Relaxed structures from a DFT study of a free-standing 0.63 nm thick (110) film of RuAl (Pm-3m); 3 atomic layers, with 7.9 O atoms/nm² adsorbed in an ordered layer on the top face

They can include metastable forms, forms that only their symmetry keeps from distorting, and reference structures, such as a clean host or a free molecule. Many lattices were held, and may come from another functional.

A film (3 Al, 1 O and 3 Ru atoms), relaxed in PBEsol:
7
Lattice="2.983 0 0 0 4.2186 0 0 0 19.2" pbc="T T F"
Ru 0.005 4.145 7.416
Al 1.497 2.035 7.466
Al 1.496 4.112 9.418
Ru 0.005 2.046 9.634
Ru 0.005 0.167 11.43
Al 1.495 2.306 11.922
O 0.004 1.761 12.814

A film (3 Al, 1 O and 3 Ru atoms), relaxed in PBEsol:
7
Lattice="2.983 0 0 0 4.2186 0 0 0 19.2" pbc="T T F"
Al 1.497 1.956 7.569
Ru 0.006 4.062 7.598
Al 1.497 4.057 9.623
Ru 0.004 1.951 9.697
Al 1.496 1.864 11.664
Ru 0.004 4.083 11.837
O 1.496 3.169 12.884

A film (3 Al, 1 O and 3 Ru atoms), relaxed in PBEsol:
7
Lattice="2.983 0 0 0 4.2186 0 0 0 19.2" pbc="T T F"
Al 1.5 2.113 7.443
Ru 0.009 0.005 7.455
Al 1.5 0.005 9.535
Ru 0.008 2.114 9.557
Al 1.498 2.117 11.52
Ru 0.001 0.008 11.931
O 2.975 0.013 13.642

A film (3 Al, 1 O and 3 Ru atoms), relaxed in r2SCAN:
7
Lattice="2.983 0 0 0 4.2186 0 0 0 19.2" pbc="T T F"
Ru 0.074 0.06 7.471
Al 1.566 2.167 7.557
Al 1.566 0.071 9.497
Ru 0.074 2.141 9.692
Ru 0.074 4.025 11.514
Al 1.566 1.89 11.977
O 0.074 2.35 12.877

A film (3 Al, 1 O and 3 Ru atoms, net moment 0.9 μB), relaxed in r2SCAN:
7
Lattice="2.983 0 0 0 4.2186 0 0 0 19.2" pbc="T T F"
Ru 0.074 0.061 7.454
Al 1.566 2.169 7.555
Al 1.566 0.066 9.473
Ru 0.074 2.134 9.707
Ru 0.074 4.03 11.503
Al 1.566 1.896 12.001
O 0.074 2.349 12.891

A film (3 Al, 1 O and 3 Ru atoms), relaxed in r2SCAN:
7
Lattice="2.983 0 0 0 4.2186 0 0 0 19.2" pbc="T T F"
Al 1.496 1.972 7.519
Ru 0.005 4.083 7.523
Al 1.496 4.075 9.545
Ru 0.005 1.961 9.642
Al 1.496 2.07 11.593
Ru 0.005 4.07 11.795
O 1.496 0.802 12.828
